Relaxed point defects in GdOHSe (P21/m)

Each is one defect in a periodic cell, named by the atoms that it adds and removes. Nearby atoms may have rearranged, and its site needn't be the most stable one. Unless it was free, the lattice is the bulk crystal's, which may come from another functional.

One Gd vacancy (Gd15H16O16Se16, net moment 6 μB), relaxed in r2SCAN:
63
Lattice="-2.7175 -8.1267 5.925 -2.7175 8.1267 5.925 -3.3612 0 -17.8411" pbc="T T T"
Se -4.47 1.271 -15.204
Se -3.303 -1.176 -13.879
O -5.357 -4.842 -11.442
O -5.37 -1.001 -11.354
O -5.394 3.043 -11.361
H -4.4 -0.998 -11.275
H -4.428 3.037 -11.253
H -4.658 -5.432 -11.12
Gd -5.992 -3.052 -10.321
Gd -5.974 5.122 -10.274
Gd -6.047 1.016 -10.237
Se -3.157 0.998 -9.837
Se -6.117 -5.11 -8.087
Se -5.994 -1.076 -8.101
Se -5.989 3.041 -8.115
Gd -3.13 -1.057 -7.651
Gd -3.139 3.049 -7.637
H -4.8 -7.149 -6.788
O -3.757 -3.156 -6.565
H -4.704 0.993 -6.583
O -3.732 0.994 -6.562
H -4.681 5.108 -6.58
O -3.708 5.102 -6.557
H -4.719 -3.034 -6.504
O -8.118 -1.188 -5.468
O -2.304 -1.072 -5.439
H -7.447 -0.577 -5.123
Gd -2.918 -3.096 -4.332
Gd -2.962 0.998 -4.312
Se -5.765 -3.108 -3.905
Se -5.785 1.014 -3.925
Se -5.771 5.094 -3.881
Se -2.982 -5.185 -2.228
Se -2.961 -1.079 -2.176
Se -2.945 3.1 -2.176
Gd -5.786 -0.997 -1.821
Gd -5.734 2.992 -1.818
O -6.561 1.023 -0.713
H -1.761 -2.951 -0.602
O -5.012 -5.065 0.5
H -4.038 -1.025 0.476
O -4.999 -0.89 0.455
O -4.964 2.902 0.467
H -4.002 3.024 0.511
H -4.047 -5.127 0.59
H -4.055 7.101 0.577
Gd -5.885 1.007 1.517
Gd -5.637 -3.023 1.59
Se -2.766 -2.868 2.044
Se -2.772 4.963 2.07
Se -5.668 -0.917 3.696
Gd -2.759 -5.083 4.286
Gd -2.801 -1.037 4.312
Gd -2.917 3.111 4.335
Gd -2.774 7.151 4.32
O -3.137 -7.082 5.183
H -4.461 -3.046 5.242
O -3.496 -2.972 5.323
H -4.442 0.978 5.276
O -3.47 1.01 5.28
O -3.515 5.062 5.361
H -3.114 -7.055 6.151
Se -5.489 1.018 7.939
